Relaxed structures: amorphous SiO2/HfO2 with an oxide layer of 50% Ba and 50% U

Each slab has the added oxide between SiO2 below and HfO2 above. Learned potentials melted, quenched and relaxed it. DFT then relaxed only its middle, for up to 12 steps.

A slab (Ba4Hf24O112Si24U4), relaxed in r2SCAN:
168
Lattice="10.5 0 0 0 10.5 0 0 0 30" pbc="T T F"
O 3.506 0.895 5.103
O 6.03 0.002 5.23
O 8.492 1.073 5.331
O 0.724 1.404 5.253
O 3.828 8.836 5.542
Si 4.524 10.298 5.766
Si 2.151 1.126 5.986
Si 9.848 1.529 6.11
O 1.508 7.546 6.103
Si 7.138 0.727 6.176
O 4.62 3.964 6.215
O 7.426 4.479 6.159
O 1.972 4.996 6.312
O 9.909 5.659 6.393
O 9.697 3.078 6.517
Si 2.565 8.672 6.586
O 6.497 2.115 6.746
O 1.912 10.171 6.707
Si 6.124 3.7 6.818
Si 0.924 6.165 6.777
O 2.488 2.455 6.882
Si 3.104 3.962 6.882
Si 8.919 4.444 6.865
O 4.598 0.019 7.404
O 9.974 0.565 7.423
O 7.571 10.186 7.359
O 5.074 6.535 7.471
O 3.237 8.404 8.06
Si 8.942 10.105 8.241
O 3.309 4.565 8.347
O 0.801 6.593 8.346
O 6.092 4.233 8.361
O 8.658 4.427 8.483
O 9.435 8.549 8.476
Si 4.524 5.636 8.562
Si 4.135 9.627 8.689
Si 0.088 7.715 9.287
O 3.213 0.123 9.526
Si 7.372 4.516 9.452
O 5.371 9.044 9.551
O 8.754 0.369 9.652
O 1.151 8.791 9.903
O 7.024 5.957 10.118
O 4.448 5.877 10.156
O 0.917 1.9 10.369
U 2.688 1.825 10.641
O 4.414 2.276 10.626
O 9.952 6.99 10.607
O 7.396 3.527 10.756
Si 6.034 9.009 11.011
O 7.65 9.014 10.985
Si 5.724 6.147 11.111
Si 8.671 10.265 11.14
Si 1.157 9.331 11.447
O 1.021 5.269 11.728
O 5.627 7.617 11.746
O 10.152 9.959 11.678
O 5.565 10.342 11.82
Si 0.186 6.657 12.023
O 2.134 10.466 11.979
O 8.008 0.865 12.159
O 5.761 4.981 12.24
Si 6.795 3.719 12.283
O 1.252 7.915 12.341
O 2.464 3.09 12.539
Si 6.475 0.826 12.72
O 5.994 2.376 12.79
Si 1.38 4.198 12.878
O 9.804 6.492 13.347
O 7.868 4.026 13.447
O 8.721 9.13 13.524
O 0.089 3.585 13.707
O 6.391 0.184 14.21
O 1.836 5.057 14.221
Ba 0.004 0.872 14.264
O 6.955 7.349 14.829
U 8.768 7.868 14.847
O 3.038 9.313 15
Si 7.856 3.772 15.078
Si 0.423 4.438 15.176
U 2.145 7.462 15.188
O 0.511 8.469 15.193
O 8.061 2.147 15.278
O 3.729 6.521 15.332
Ba 3.945 3.621 15.363
O 9.245 4.486 15.711
O 6.51 4.262 15.782
O 1.063 3.253 16.089
O 0.683 5.862 16.1
O 8.636 9.977 16.07
U 6.832 0.579 16.153
O 4.818 1.182 16.266
O 8.766 7.128 16.737
O 5.689 9.349 16.826
Hf 3.834 9.928 16.752
O 0.544 0.773 16.916
Ba 6.13 6.576 17.222
O 2.699 8.07 17.232
Hf 9.838 5.697 17.692
O 7.619 1.029 17.887
O 3.022 2.929 17.885
Hf 1.065 2.437 18.002
Hf 9.538 10.353 17.953
O 8.12 5.143 18.611
O 3.314 10.208 18.633
O 8.233 9.014 18.743
O 0.385 4.215 18.774
O 0.601 6.761 18.852
O 0.603 9.533 19.085
O 4.315 5.072 19.185
Hf 2.163 8.232 19.191
O 9.932 1.379 19.269
Hf 3.601 3.171 19.738
O 4.224 8.149 19.745
O 1.906 1.865 19.938
O 4.846 1.631 20.055
O 6.454 6.945 20.421
Hf 4.309 10.223 20.422
Ba 7.47 1.79 20.498
Hf 0.738 5.469 20.527
Hf 7.933 8.479 20.541
Hf 0.691 0.381 20.607
Hf 7.797 5.369 20.566
Hf 4.424 6.325 20.654
O 2.347 6.813 20.676
O 9.168 6.905 20.707
O 2.412 4.277 21.051
O 6.106 4.306 21.11
O 9.509 4.315 21.127
O 2.4 9.695 21.059
O 6.165 9.678 21.054
O 9.423 9.816 21.163
O 0.754 0.414 22.739
O 4.249 0.412 22.743
O 7.753 0.413 22.745
O 0.755 5.663 22.735
O 4.24 5.664 22.736
O 7.745 5.663 22.731
O 0.754 3.137 22.938
O 4.252 3.136 22.936
O 7.756 3.138 22.933
O 0.748 8.388 22.931
O 4.248 8.388 22.937
O 7.749 8.387 22.928
Hf 2.503 4.254 23.224
Hf 6.002 4.253 23.217
Hf 9.506 4.252 23.22
Hf 2.498 9.505 23.224
Hf 6 9.505 23.227
Hf 9.5 9.505 23.223
Hf 0.754 1.666 24.327
Hf 4.253 1.667 24.327
Hf 7.755 1.67 24.327
Hf 0.748 6.919 24.321
Hf 4.246 6.915 24.321
Hf 7.747 6.917 24.316
O 2.501 0.374 24.699
O 6.002 0.375 24.7
O 9.507 0.374 24.697
O 6.006 2.817 24.747
O 2.499 5.625 24.698
O 5.995 5.624 24.686
O 9.499 5.626 24.687
O 6 8.064 24.749
O 9.496 8.067 24.748
O 2.505 2.817 24.754
O 9.503 2.817 24.754
O 2.495 8.067 24.75

A slab (Ba4Hf24O112Si24U4), relaxed in r2SCAN:
168
Lattice="10.5 0 0 0 10.5 0 0 0 30" pbc="T T F"
O 4.682 3.587 5.186
O 3.889 1.062 5.27
O 7.399 4.626 5.298
O 5.248 6.187 5.263
O 4.439 8.883 5.36
O 2.062 2.992 5.622
O 0.279 1.008 5.702
Si 5.783 4.693 5.681
Si 3.622 2.554 5.909
O 9.86 3.636 5.874
O 9.553 6.292 6.032
O 8.658 9.953 5.958
Si 5.192 7.603 6.058
Si 4.602 10.347 6.067
O 6.201 0.14 6.235
Si 0.587 2.57 6.194
Si 8.778 4.847 6.198
O 6.732 8.081 6.335
O 0.325 8.695 6.469
Si 10.162 10.208 6.5
Si 7.301 9.563 6.737
Si 10.303 7.266 7.123
O 5.727 4.439 7.273
O 4.367 7.405 7.428
O 3.867 2.398 7.528
O 4.069 10.345 7.612
O 8.222 4.952 7.745
O 1.017 6.368 7.739
O 0.714 2.523 7.81
O 10.142 0.188 8.054
O 7.586 9.566 8.34
Si 6.739 4.906 8.431
O 9.318 7.638 8.367
Si 4.22 1.172 8.554
Si 10.347 1.604 8.821
Si 4.479 6.776 8.901
O 8.864 2.214 8.977
O 5.922 6.096 9.083
O 5.611 1.282 9.341
O 3.122 5.958 9.262
Si 1.504 6.242 9.29
Si 8.492 8.636 9.318
O 3.076 1.153 9.668
O 6.966 3.882 9.672
O 1.245 7.655 10.019
O 0.669 5.141 10.137
O 4.695 7.937 10.087
O 0.562 1.607 10.246
Si 8.123 2.899 10.239
O 7.422 7.887 10.25
O 9.599 9.308 10.299
Si 1.949 0.999 10.799
Si 6.003 1.018 10.9
Si 0.523 8.806 10.888
Si 6.035 8.328 10.968
O 1.663 9.926 10.962
O 7.441 1.729 11.137
O 9.229 3.628 11.143
O 6.14 9.933 11.171
Si 10.163 4.92 11.42
O 9.112 6.129 11.72
O 5.03 1.633 12.006
O 2.397 1.666 12.175
O 6.052 7.606 12.419
O 0.347 8.265 12.395
O 0.6 4.694 12.728
Si 3.773 1.18 13.005
O 3.741 10.095 13.144
O 6.653 5.008 13.166
Ba 3.183 7.775 13.235
U 7.747 6.407 13.363
Si 10.226 8.921 13.785
O 9.751 10.423 13.808
O 8.792 8.02 13.95
Ba 7.174 0.413 14.276
Si 0.202 4.731 14.326
O 9.15 5.299 14.34
O 3.82 1.974 14.373
O 0.995 8.671 14.767
O 0.316 3.35 15.128
O 1.218 5.669 15.17
Ba 1.379 0.927 15.355
O 7.668 2.643 15.556
O 3.526 7.472 15.789
O 5.634 9.847 15.881
Ba 4.622 3.197 16.41
U 1.64 7.605 16.645
O 10.339 7.396 16.806
O 2.258 2.622 17.012
Hf 1.191 4.175 16.955
Hf 4.686 8.742 17.05
O 2.649 9.324 17.09
O 6.672 4.699 17.183
O 6.225 7.302 17.256
O 9.585 1.448 17.392
U 8.155 3.036 17.374
O 2.549 5.574 17.382
O 9.725 4.53 17.493
O 6.446 1.856 17.847
U 6.301 6.037 18.77
O 4.272 7.207 18.847
O 0.72 9.389 18.937
O 4.964 9.744 18.886
Hf 9.847 0.285 19.133
O 4.59 4.564 19.097
O 1.053 6.828 19.137
O 8.242 6.84 19.054
O 8.037 9.629 19.098
O 1.16 4.285 19.169
O 7.982 4.299 19.209
Hf 6.511 0.471 19.436
Hf 9.875 5.621 19.487
Hf 2.832 5.799 19.453
O 8.302 1.646 19.668
O 0.306 1.546 20.251
O 3.074 2.134 20.406
O 6.239 7.288 20.497
Hf 1.071 8.418 20.637
Hf 4.42 8.596 20.606
O 6.062 1.998 20.731
Hf 1.355 3.017 20.739
Hf 4.559 3.325 20.748
Hf 8.138 8.311 20.667
Hf 7.845 3.195 20.852
O 9.837 7.137 20.933
O 2.838 7.261 20.866
O 9.762 4.325 21.106
O 9.74 9.71 21.123
O 2.876 4.611 21.196
O 6.328 4.554 21.193
O 2.813 9.715 21.158
O 6.327 9.773 21.164
O 1.062 3.353 22.827
O 4.561 3.353 22.827
O 8.056 3.354 22.83
O 1.072 8.603 22.823
O 4.573 8.602 22.828
O 8.067 8.605 22.824
O 1.065 0.632 23.017
O 4.566 0.631 23.024
O 8.065 0.635 23.021
O 1.066 5.881 23.021
O 4.568 5.882 23.023
O 8.067 5.882 23.022
Hf 2.816 4.769 23.308
Hf 6.315 4.767 23.311
Hf 9.815 4.769 23.31
Hf 2.815 10.018 23.307
Hf 6.316 10.018 23.31
Hf 9.815 10.02 23.303
Hf 1.062 2.104 24.41
Hf 4.562 2.106 24.413
Hf 8.062 2.105 24.414
Hf 1.069 7.356 24.409
Hf 4.57 7.355 24.414
Hf 8.069 7.356 24.411
O 2.81 0.96 24.833
O 6.314 0.958 24.838
O 9.815 0.957 24.834
O 2.811 3.403 24.785
O 6.306 3.4 24.788
O 9.808 3.4 24.784
O 2.818 6.212 24.833
O 6.32 6.208 24.838
O 9.819 6.209 24.837
O 2.82 8.654 24.785
O 6.321 8.652 24.786
O 9.818 8.651 24.776

A slab (Ba4Hf24O112Si24U4), relaxed in r2SCAN:
168
Lattice="10.5 0 0 0 10.5 0 0 0 30" pbc="T T F"
O 6.951 3.549 5.184
O 6.337 0.711 5.254
O 8.089 6.135 5.51
O 4.456 2.57 5.554
O 9.718 8.455 5.566
Si 6.037 2.273 5.695
O 7.079 8.586 5.736
O 1.895 8.942 5.718
O 0.237 0.528 5.861
Si 8.378 7.651 6.101
O 2.039 2.406 6.191
Si 7.242 4.876 6.156
O 3.613 6.975 6.245
Si 0.393 9.435 6.16
O 4.548 9.423 6.225
Si 6.135 9.835 6.175
O 5.799 5.492 6.55
Si 3.227 8.515 6.573
O 9.952 2.892 6.682
Si 0.662 1.818 6.767
Si 3.451 2.865 6.81
O 3.433 4.455 7.092
Si 4.321 5.8 7.116
O 6.229 2.314 7.293
O 8.01 4.345 7.501
O 8.595 7.397 7.689
O 6.647 10.227 7.673
O 0.296 9.447 7.773
Si 8.977 3.139 7.965
O 2.76 8.645 8.147
O 3.767 2.085 8.227
Si 6.831 1.205 8.293
O 0.946 1.65 8.378
O 8.358 1.677 8.396
O 4.397 6.359 8.612
Si 1.286 8.733 8.834
O 0.512 7.299 9.011
O 9.893 3.743 9.108
Si 9.349 7.337 9.143
O 5.861 1.169 9.62
Si 4.306 1.722 9.685
Si 1.431 0.958 9.824
O 8.986 6.04 10
O 8.857 8.616 10.016
O 1.137 9.85 10.02
O 3.042 0.867 10.165
Si 4.198 6.475 10.194
Si 9.332 4.516 10.428
O 3.272 7.736 10.694
O 4.523 2.864 10.793
O 3.456 5.186 10.836
O 5.678 6.562 10.857
O 8.063 3.793 10.989
O 0.789 1.803 11.068
O 0.188 4.425 11.357
Si 8.737 8.847 11.635
Si 3.769 3.91 11.753
Ba 7.277 1.875 12.132
Si 0.797 3.128 12.076
O 7.26 8.266 12.087
O 8.894 10.356 12.102
Si 6.095 7.189 12.287
O 9.966 7.987 12.308
Si 3.058 8.058 12.292
O 2.387 3.406 12.431
O 2.895 9.564 12.801
O 1.881 7.124 12.922
O 4.614 7.74 12.88
O 4.714 4.062 13.062
O 5.771 10.4 13.15
O 6.594 6.137 13.412
O 0.103 2.766 13.481
Si 0.311 7.234 13.496
Ba 0.492 0.043 13.671
O 10.171 5.745 13.689
O 8.072 3.559 14.053
O 3.734 1.613 14.401
U 4.622 9.797 14.406
O 0.206 8.123 14.821
U 3.967 3.42 14.969
U 9.457 4.263 15.01
Si 6.327 6.335 15.001
O 5.806 7.809 15.335
O 5.224 5.203 15.581
O 3.28 9.29 15.564
O 5.841 0.048 15.944
O 7.624 5.804 15.884
O 9.596 0.394 16.059
O 2.653 4.269 16.094
O 5.5 2.762 16.183
O 10.461 5.457 16.239
O 0.279 2.967 16.427
O 8.213 3.274 16.649
Hf 6.533 4.286 17.147
Ba 9.386 7.793 17.07
O 3.724 1.212 17.52
U 9.556 1.567 17.496
Ba 4.233 7.738 17.467
Hf 5.683 0.998 17.647
Hf 1.208 4.606 17.668
O 7.821 0.426 18.239
O 5.894 5.77 18.341
O 2.686 5.84 18.356
O 0.702 0.256 18.498
O 6.099 2.864 18.633
O 0.158 5.893 18.823
O 9.387 2.823 18.897
O 1.502 3.004 18.909
O 5.568 9.826 18.852
Hf 2.529 1.188 19.07
O 8.033 6.517 19.725
O 9.472 8.707 19.839
O 2.758 9.747 19.768
Hf 7.885 10.122 20.118
O 4.281 7.542 20.241
O 4.172 1.363 20.289
Hf 2.761 6.096 20.318
Hf 6.153 6.302 20.279
O 4.25 4.717 20.436
Hf 0.582 9.787 20.394
Hf 5.357 3.038 20.532
Hf 9.786 6.303 20.547
O 9.465 0.72 20.569
Hf 0.099 2.963 20.577
Hf 4.669 9.66 20.589
O 1.334 7.774 20.925
O 6.632 8.412 20.945
O 6.623 0.948 20.99
O 1.432 1.208 20.991
O 6.709 4.492 21.038
O 9.423 4.453 20.998
O 1.508 4.62 21.016
O 0.179 2.815 22.618
O 5.427 2.816 22.625
O 0.179 6.316 22.62
O 5.428 6.315 22.626
O 0.179 9.815 22.62
O 5.429 9.814 22.625
O 2.706 2.81 22.82
O 7.954 2.81 22.821
O 2.706 6.311 22.819
O 7.955 6.311 22.82
O 2.707 9.811 22.817
O 7.957 9.81 22.821
Hf 1.594 1.06 23.104
Hf 6.843 1.059 23.11
Hf 1.594 4.56 23.103
Hf 6.842 4.561 23.109
Hf 1.593 8.06 23.103
Hf 6.843 8.06 23.109
Hf 4.179 2.809 24.21
Hf 9.431 2.81 24.204
Hf 4.178 6.31 24.209
Hf 9.43 6.31 24.205
Hf 4.178 9.809 24.208
Hf 9.431 9.809 24.207
O 0.226 1.064 24.577
O 3.034 1.06 24.632
O 5.474 1.062 24.581
O 8.286 1.06 24.632
O 0.226 4.562 24.575
O 3.033 4.561 24.631
O 5.475 4.562 24.583
O 8.286 4.561 24.631
O 0.227 8.063 24.577
O 3.033 8.06 24.63
O 5.474 8.063 24.583
O 8.285 8.059 24.634

A slab (Ba4Hf24O112Si24U4), relaxed in r2SCAN:
168
Lattice="10.5 0 0 0 10.5 0 0 0 30" pbc="T T F"
O 7.549 8.555 5.104
O 10.416 8.448 5.241
O 9.002 6.321 5.285
O 5.518 10.246 5.448
O 6.22 2.295 5.636
Si 8.935 7.883 5.645
O 3.552 1.296 5.745
O 8.865 1.651 5.829
O 2.024 6.709 5.898
O 2.268 9.375 5.857
O 0.997 1.225 5.974
O 0.493 4.634 6.044
Si 5.123 1.172 6.126
O 8.237 4.099 6.095
Si 1.264 8.144 6.144
Si 6.49 9.203 6.183
Si 7.66 2.62 6.348
Si 9.44 5.14 6.314
Si 2.34 0.419 6.38
Si 10.136 1.412 6.799
Si 1.809 5.321 6.764
O 5.609 8.139 7.038
O 3.163 4.462 7.066
O 7.305 10.165 7.231
O 8.773 8.165 7.254
O 9.89 0.076 7.677
O 0.75 8.021 7.694
O 5.156 1.197 7.764
O 10.246 2.674 7.827
O 9.471 5.821 7.791
O 2.434 0.303 7.989
O 7.465 2.416 7.952
Si 8.641 9.618 7.956
O 1.423 5.681 8.317
O 5.323 3.706 8.464
Si 4.047 4.688 8.458
O 4.529 6.225 8.47
Si 0.167 6.698 8.49
Si 5.025 7.752 8.514
Si 6.013 2.256 8.661
O 3.753 8.69 8.931
Si 2.861 9.974 9.281
Si 10.235 2.978 9.435
O 8.392 9.376 9.539
O 6.187 7.832 9.617
O 3.285 4.409 9.859
O 10.355 7.229 9.929
O 1.264 2.707 10.036
O 9.671 4.333 9.991
O 9.349 1.738 10.137
O 3.783 0.43 10.235
O 6.221 1.74 10.174
O 1.553 9.66 10.226
Si 7.351 8.557 10.491
Si 2.283 3.672 10.875
O 6.524 9.753 11.267
Si 6.403 0.819 11.474
O 7.896 7.592 11.622
Si 3.645 1.049 11.698
Si 9.322 1.514 11.704
O 3.198 2.573 11.746
Si 1.142 9.858 11.759
Ba 10.06 6.005 11.87
O 10.347 0.298 12.088
O 1.66 4.511 12.067
O 7.758 1.327 12.289
O 5.098 0.998 12.44
O 2.42 0.219 12.471
O 9.645 2.803 12.651
O 6.634 4.168 12.67
O 1.172 8.585 12.738
Ba 6.142 6.575 13.07
O 3.969 8.182 13.568
Hf 7.938 3.382 13.653
Ba 1.432 2.593 13.895
O 8.528 5.291 14.275
U 2.569 8.941 14.45
O 3.558 0.652 14.695
O 6.465 10.071 15.226
O 6.95 2.486 15.286
O 1.213 9.659 15.368
O 9.495 2.953 15.479
O 0.251 5.982 15.57
Si 9.095 6.008 15.623
O 2.376 4.202 15.66
U 5.107 0.654 15.921
O 8.606 7.559 15.858
O 2.7 6.924 16.027
Si 1.733 5.612 16.182
O 4.053 9.24 16.214
O 9.065 0.136 16.29
O 5.606 6.192 16.596
O 4.2 2.18 16.815
U 8.234 2.639 16.872
O 8.497 5.111 16.872
U 7.99 9.323 17.073
O 1.157 1.789 17.314
Hf 4.377 7.589 17.312
O 6.748 1.04 17.501
Hf 2.453 3.244 17.549
O 6.263 8.803 17.516
O 1.568 5.131 17.738
O 6.69 3.616 18.058
Hf 6.872 5.724 18.066
O 9.329 2.949 18.646
O 8.255 7.387 18.6
O 9.212 0.021 18.849
O 4.506 0.374 18.773
O 3.021 7.733 18.788
O 4.05 3.606 18.884
Hf 5.482 2.1 19.028
Hf 0.396 1.347 19.114
O 5.442 6.841 19.085
Ba 0.54 7.021 19.243
O 1.651 2.897 19.579
O 1.627 10.479 19.834
O 7.442 5.31 20.072
O 7.114 1.851 20.269
Hf 3.476 0.008 20.414
Hf 3.897 6.921 20.415
Hf 8.617 3.706 20.497
O 2.277 5.671 20.456
O 6.94 9.137 20.53
Hf 8.242 0.133 20.582
Hf 3.061 3.895 20.632
Hf 7.886 7.451 20.59
O 4.332 1.855 20.911
O 9.751 1.752 20.954
O 9.867 5.112 20.991
O 9.479 8.674 20.958
O 4.296 8.806 21.05
O 4.679 5.148 21.085
O 3.299 0.033 22.641
O 8.55 0.032 22.633
O 3.294 3.537 22.643
O 8.546 3.54 22.633
O 3.296 7.034 22.642
O 8.547 7.032 22.633
O 0.577 0.029 22.832
O 5.824 0.031 22.834
O 0.574 3.528 22.835
O 5.821 3.533 22.838
O 0.574 7.028 22.837
O 5.823 7.031 22.838
Hf 4.711 1.781 23.127
Hf 9.964 1.778 23.117
Hf 4.709 5.282 23.128
Hf 9.961 5.279 23.12
Hf 4.712 8.782 23.126
Hf 9.964 8.777 23.118
Hf 2.046 0.028 24.224
Hf 7.3 0.03 24.218
Hf 2.045 3.527 24.227
Hf 7.299 3.532 24.221
Hf 2.046 7.027 24.227
Hf 7.3 7.03 24.222
O 0.9 1.776 24.648
O 3.342 1.781 24.598
O 6.155 1.781 24.648
O 8.594 1.784 24.587
O 0.899 5.276 24.65
O 3.34 5.282 24.601
O 8.593 5.284 24.594
O 0.9 8.78 24.648
O 3.342 8.78 24.598
O 6.154 8.783 24.649
O 8.594 8.78 24.589
O 6.152 5.281 24.651

A slab (Ba4Hf24O112Si24U4), relaxed in r2SCAN:
168
Lattice="10.5 0 0 0 10.5 0 0 0 30" pbc="T T F"
O 5.884 4.93 5.217
O 6.747 2.186 5.303
O 7.482 9.965 5.369
O 4.007 6.961 5.501
O 6.456 7.503 5.515
O 4.28 2.982 5.666
O 2.08 8.963 5.709
O 2.395 1.121 5.785
O 1.597 6.34 5.838
Si 5.82 3.424 5.872
O 1.711 3.65 5.869
Si 5.43 6.338 5.944
Si 7.099 0.85 6.169
Si 2.645 7.499 6.191
O 8.898 7.745 6.227
Si 7.484 8.54 6.181
Si 2.865 2.581 6.306
O 9.919 5.189 6.288
Si 1.023 4.974 6.48
Si 1.762 10.338 6.54
O 0.201 0.15 6.869
O 5.765 0.5 7.069
Si 9.241 6.435 7.118
O 8.332 1.097 7.189
O 6.34 3.605 7.413
O 5.428 6.012 7.559
O 7.07 8.876 7.729
O 7.943 5.783 7.809
O 2.886 7.628 7.795
O 3.097 2.569 7.905
Si 9.657 0.679 7.999
O 2.472 10.2 7.983
O 1.308 4.886 8.082
Si 6.574 5.019 8.196
O 10.321 6.966 8.239
Si 6.027 9.979 8.319
Si 3.154 8.936 8.717
O 10.076 2.051 8.794
O 4.735 9.194 8.847
O 9.428 9.965 9.034
Si 0.394 5.766 9.183
O 6.751 0.322 9.459
Si 3.348 2.333 9.483
O 6.8 4.964 9.807
O 9.548 5.159 9.882
O 3.788 0.847 10.041
O 1.894 2.633 10.138
O 4.49 3.318 10.069
Si 0.384 2.108 10.234
O 2.52 8.597 10.164
O 1.303 6.371 10.362
Si 9.72 9.982 10.616
Si 8.149 5.423 10.748
O 0.36 0.603 10.863
Si 6.882 0.573 11.041
Si 1.408 7.828 11.088
O 10.418 8.591 11.084
O 6.608 2.152 11.307
O 10.259 3.024 11.359
O 7.835 6.862 11.362
O 8.331 10.349 11.426
Si 4.129 0.473 11.629
Si 5.234 3.095 11.564
Ba 5.198 6.834 11.681
O 5.632 10.264 11.721
O 8.201 4.381 11.997
O 4.224 1.974 12.301
O 5.267 4.469 12.317
O 3.046 10.047 12.289
Si 9.294 3.377 12.617
O 1.752 7.598 12.624
O 8.801 2.036 13.319
O 10.312 4.175 13.627
Ba 9.435 8.065 13.628
Ba 1.848 2.07 13.867
O 4.24 7.935 14.005
O 1.077 9.849 14.165
U 2.716 8.964 14.263
O 6.46 2.692 14.576
O 3.575 0.3 14.662
O 8.958 10.418 15.02
U 7.778 1.599 15.259
Si 10.127 4.42 15.267
O 9.857 6.047 15.38
O 6.066 0.007 15.464
O 8.906 3.45 15.696
O 3.544 2.631 15.895
O 1.062 4.01 15.914
O 0.908 1.241 16.395
U 4.583 0.613 16.541
Ba 5.375 4.457 16.48
O 0.662 8.435 16.458
O 3.357 9.189 16.586
Hf 10.139 10.25 16.78
O 6.204 1.977 17.042
O 8.59 1.052 17.246
Hf 2.03 2.704 17.236
Hf 9.726 6.982 17.217
O 8.582 8.579 17.36
O 8.574 5.494 17.735
O 3.277 1.078 17.88
O 3.034 6.799 18.139
Hf 2.226 8.591 18.14
O 3.543 3.936 18.337
O 6.251 6.902 18.483
O 0.543 10.039 18.625
O 5.828 10.395 18.613
O 0.988 3.722 18.762
O 0.575 6.863 18.755
Hf 7.338 1.54 18.863
O 6.532 3.615 18.886
Hf 7.049 8.649 19.045
Hf 2.299 5.321 19.197
Hf 7.404 5.493 19.345
O 9.012 2.199 19.716
O 3.253 9.346 19.662
O 8.31 10.26 19.689
O 8.348 7.394 19.949
Hf 10.174 0.015 20.39
O 3.71 1.867 20.444
Hf 10.332 3.427 20.435
U 4.818 3.462 20.368
Hf 4.698 10.393 20.437
O 9.013 5.002 20.509
Hf 10.116 6.833 20.587
O 6.185 1.651 20.73
O 3.549 4.961 20.685
O 6.051 8.93 20.822
O 6.117 4.982 20.945
O 0.993 5.264 20.919
O 0.448 8.691 20.947
O 0.759 1.647 20.97
O 4.885 3.421 22.606
O 10.134 3.421 22.612
O 4.888 6.921 22.599
O 10.137 6.92 22.601
O 4.889 10.431 22.604
O 10.138 10.434 22.602
O 2.159 3.42 22.806
O 7.41 3.424 22.809
O 2.159 6.918 22.79
O 7.41 6.926 22.797
O 2.163 10.424 22.792
O 7.413 10.428 22.8
Hf 1.043 1.671 23.091
Hf 6.295 1.675 23.093
Hf 1.042 5.168 23.091
Hf 6.295 5.174 23.088
Hf 1.047 8.672 23.079
Hf 6.297 8.676 23.087
Hf 3.63 3.419 24.188
Hf 8.879 3.423 24.195
Hf 3.627 6.918 24.178
Hf 8.879 6.924 24.184
Hf 3.629 10.421 24.183
Hf 8.882 10.425 24.186
O 10.17 8.676 24.546
O 2.479 1.667 24.617
O 4.919 1.673 24.563
O 7.731 1.674 24.622
O 10.171 1.671 24.565
O 2.48 5.174 24.614
O 4.918 5.173 24.555
O 7.729 5.179 24.616
O 10.169 5.176 24.562
O 2.48 8.669 24.604
O 4.918 8.672 24.55
O 7.731 8.675 24.615
